Relaxed surfaces of Au8Pd3In (P3m1)

Miller indices refer to the conventional cell with roughly a = 5.8 Å, c = 7.0 Å. A slab's termination, or an adsorbate's site, needn't be the most stable one. Unless it was free, the lattice is the bulk crystal's, which may come from another functional.

A (0001) slab (16 Au, 2 In and 6 Pd atoms), relaxed in r2SCAN with the first 8 atoms held:
24
Lattice="5.801 0 0 -2.9005 5.0239 0 0 0 26.0149" pbc="T T F"
In 0 3.349 11.667
Au 1.457 0.841 11.818
Au 4.344 0.841 11.818
Au 2.901 3.341 11.818
Au 0 1.691 14.197
Au 2.901 1.675 14.234
Au -1.436 4.178 14.197
Au 1.436 4.178 14.197
Au 0 1.69 7.208
Au 2.901 1.675 7.181
Au -1.437 4.179 7.208
Au 1.437 4.179 7.208
Au 0 0 9.502
Pd 2.901 0.02 9.523
Pd 1.467 2.502 9.523
Pd 4.334 2.502 9.523
Au 0 0 16.5
Pd -1.45 2.512 16.51
Pd 1.45 2.512 16.51
Pd 0 5.023 16.51
In 0 3.349 18.74
Au 1.455 0.84 18.84
Au 4.346 0.84 18.84
Au 2.901 3.343 18.84

A (20-21) slab (40 Au, 5 In and 15 Pd atoms), relaxed in r2SCAN with the first 12 atoms held:
60
Lattice="5.801 0 0 2.9005 14.9246 0 0 0 23.8769" pbc="T T F"
Au 1.443 7.407 11.948
Au 4.358 7.407 11.948
Au 2.901 9.933 11.948
In 2.901 14.726 11.901
Au 1.436 2.463 11.972
Au 4.365 2.463 11.972
Au 2.901 4.928 11.955
Pd 5.801 4.942 11.95
Au 5.801 9.963 11.976
Pd 4.358 12.399 11.963
Pd 7.244 12.399 11.963
Au 5.801 14.865 11.959
In 2.901 1.565 6.967
Au 4.348 9.151 7.15
Au 7.254 9.151 7.15
Au 5.801 1.658 7.163
Au 1.464 4.172 7.236
Au 4.337 4.172 7.236
Au 2.901 11.662 7.223
Au 5.801 11.667 7.224
Pd 2.901 6.657 7.266
Au 5.801 6.652 7.263
Pd 4.348 14.133 7.335
Pd 7.254 14.133 7.335
In 2.901 8.144 9.496
Au 1.449 0.826 9.576
Au 4.352 0.826 9.576
Au 2.901 3.33 9.605
Au 5.801 3.349 9.62
Pd 1.445 5.793 9.614
Pd 4.356 5.793 9.614
Au 5.801 8.262 9.608
Au 4.333 10.779 9.621
Au 7.269 10.779 9.621
Au 5.801 13.245 9.624
Pd 2.901 13.252 9.609
Au 2.901 1.615 14.32
Au 5.801 1.589 14.285
Pd 1.459 4.074 14.31
Pd 4.342 4.074 14.31
In 5.801 6.383 14.312
Au 2.901 6.524 14.316
Au 4.365 9.039 14.311
Au 7.237 9.039 14.311
Au 2.901 11.536 14.293
Pd 5.801 11.552 14.318
Au 4.366 13.984 14.313
Au 7.236 13.984 14.313
Pd 2.901 3.193 16.592
Au 5.801 3.201 16.647
Pd 4.339 10.65 16.581
Pd 7.263 10.65 16.581
Au 1.461 0.709 16.71
Au 4.34 0.709 16.71
Au 1.457 5.653 16.743
Au 4.344 5.653 16.743
Au 2.901 8.177 16.711
Au 5.801 8.166 16.709
Au 2.901 13.13 16.738
In 5.801 12.979 16.788

A (10-11) slab (24 Au, 3 In and 9 Pd atoms), relaxed in r2SCAN with the first 12 atoms held:
36
Lattice="5.801 0 0 2.9005 8.638 0 0 0 25.8979" pbc="T T F"
Au 1.436 0.421 11.257
Au 4.365 0.421 11.257
Au 2.901 2.796 11.916
Pd 5.801 2.811 11.915
Au 4.358 5.183 12.588
Au 7.244 5.183 12.588
Au 2.901 7.612 13.28
Au 5.801 7.633 13.315
Pd 1.458 1.342 13.969
Pd 4.343 1.342 13.969
In 5.801 3.597 14.547
Au 2.901 3.715 14.641
Au 1.465 3.482 7.347
Au 4.336 3.482 7.347
Pd 2.901 5.806 7.888
Au 5.801 5.801 7.85
Au 4.345 8.127 8.401
Au 7.257 8.127 8.401
Au 2.901 1.82 9.124
Au 5.801 1.823 9.127
Pd 1.436 4.25 9.963
Pd 4.365 4.25 9.963
In 2.901 6.558 10.442
Au 5.801 6.647 10.575
Au 4.366 6.126 15.29
Au 7.236 6.126 15.29
Au 2.901 8.575 15.925
Pd 5.801 8.584 15.972
Au 1.466 2.314 16.823
Au 4.335 2.314 16.823
Au 2.901 4.681 17.425
Au 5.801 4.676 17.397
Pd 4.339 7.019 17.882
Pd 7.263 7.019 17.882
Au 5.801 0.647 18.637
In 2.901 0.517 18.655

A (10-13) slab (40 Au, 5 In and 15 Pd atoms), relaxed in r2SCAN with the first 28 atoms held:
60
Lattice="5.801 0 0 2.9005 16.6291 0 0 0 27.398" pbc="T T F"
Au 4.365 8.748 11.416
Au 7.237 8.748 11.416
In 2.901 2.374 11.596
Au 5.801 2.431 11.736
Pd 4.358 12.77 12.108
Pd 7.244 12.77 12.108
Au 2.901 6.494 12.507
Au 5.801 6.494 12.467
Au 1.443 0.165 12.793
Au 4.358 0.165 12.793
Au 2.901 10.493 13.157
Pd 5.801 10.506 13.164
Au 1.465 4.195 13.539
Au 4.336 4.195 13.539
In 2.901 14.45 13.719
Au 5.801 14.506 13.859
Pd 1.458 8.217 14.231
Pd 4.343 8.217 14.231
Au 2.901 1.941 14.59
Au 5.801 1.941 14.63
Au 4.358 12.241 14.916
Au 7.244 12.241 14.916
Au 5.801 5.939 15.28
Pd 2.901 5.952 15.287
Au 4.336 16.27 15.662
Au 7.266 16.27 15.662
In 5.801 9.897 15.842
Au 2.901 9.953 15.982
Au 1.464 1.112 7.459
Au 4.337 1.112 7.459
Au 2.901 15.424 8.271
Au 5.801 15.442 8.286
Pd 2.901 2.99 9.014
Au 5.801 3.001 8.97
Au 4.341 13.21 9.308
Au 7.261 13.21 9.308
Pd 1.433 0.625 10.096
Pd 4.368 0.625 10.096
Au 5.801 10.982 10.343
Au 2.901 10.999 10.355
Au 1.461 4.791 10.638
Au 4.34 4.791 10.638
Pd 2.901 15.02 11.072
Au 5.801 14.987 11.068
Pd 1.442 3.716 16.331
Pd 4.359 3.716 16.331
Au 2.901 13.961 16.742
Au 5.801 13.97 16.759
Au 1.454 7.719 17.056
Au 4.347 7.719 17.056
Au 2.901 1.481 17.315
Pd 5.801 1.458 17.363
In 2.901 5.424 18.015
Au 5.801 5.488 18.12
Pd 4.354 15.807 18.348
Pd 7.248 15.807 18.348
Au 1.426 3.237 19.141
Au 4.375 3.237 19.141
In 5.801 0.795 19.999
Au 2.901 0.945 20.016
